Relaxed structures: F-43m InSb(110) on Fm-3m PbTe(110)

1 cell of InSb(110) on 1 of PbTe(110), with [1-10] along [1-10]; the film is strained by −0.3% and −0.3% in the plane and +0.3% along its normal. The learned potential PET-MAD placed the film on the substrate, for up to three pairs of terminations. DFT then relaxed up to 6 Å on each side of the interface, with the rest of the substrate held and the rest of the film rigid, and the same atoms of each slab alone.

The interface (10 In, 10 Pb, 10 Sb and 10 Te atoms), relaxed in r2SCAN+rVV10:
40
Lattice="4.6017 0 0 0 6.5078 0 0 0 57.6" pbc="T T F"
Te 2.298 6.439 6.677
Pb 2.299 3.416 6.854
Pb 0 6.506 8.784
Te 4.599 3.228 8.907
Te 2.301 0 11.318
Pb 2.301 3.254 11.318
Pb 0 0 13.618
Te 0 3.254 13.618
Te 2.301 0 15.919
Pb 2.301 3.254 15.919
Pb 0 0 18.22
Te 0 3.254 18.22
Te 2.301 0 20.521
Pb 2.301 3.254 20.521
Pb 0 0 22.822
Te 0 3.254 22.822
Te 2.3 6.501 25.124
Pb 2.301 3.181 25.181
Pb 0 6.407 27.328
Te 0 3.319 27.405
Sb 2.299 0.503 29.727
In 4.599 2.178 30.079
In 2.297 5.576 32.138
Sb 4.598 3.95 32.237
Sb 2.297 0.633 34.498
In 4.599 2.266 34.497
Sb 4.598 3.887 36.812
In 2.298 5.52 36.811
Sb 2.297 0.633 39.125
In 4.599 2.266 39.125
Sb 4.598 3.887 41.439
In 2.298 5.52 41.439
Sb 2.297 0.633 43.753
In 4.599 2.266 43.753
Sb 4.598 3.887 46.067
In 2.298 5.52 46.067
Sb 2.302 0.681 48.346
In 0.003 2.322 48.442
In 2.294 5.044 50.128
Sb 4.595 3.678 50.952

The strained slab of F-43m InSb(110) alone (10 In and 10 Sb atoms), relaxed in r2SCAN+rVV10:
20
Lattice="4.6017 0 0 0 6.5078 0 0 0 34.56" pbc="T T F"
Sb 2.288 0.393 6.592
In 4.588 1.769 7.423
In 2.291 5.562 9.104
Sb 4.592 3.913 9.217
Sb 2.29 0.606 11.495
In 4.593 2.239 11.495
Sb 4.591 3.86 13.809
In 2.292 5.493 13.809
Sb 2.29 0.606 16.123
In 4.593 2.239 16.123
Sb 4.591 3.86 18.437
In 2.292 5.493 18.437
Sb 2.29 0.606 20.751
In 4.593 2.239 20.75
Sb 4.591 3.86 23.065
In 2.292 5.493 23.064
Sb 2.295 0.653 25.344
In 4.598 2.295 25.44
In 2.287 5.016 27.126
Sb 4.588 3.651 27.949
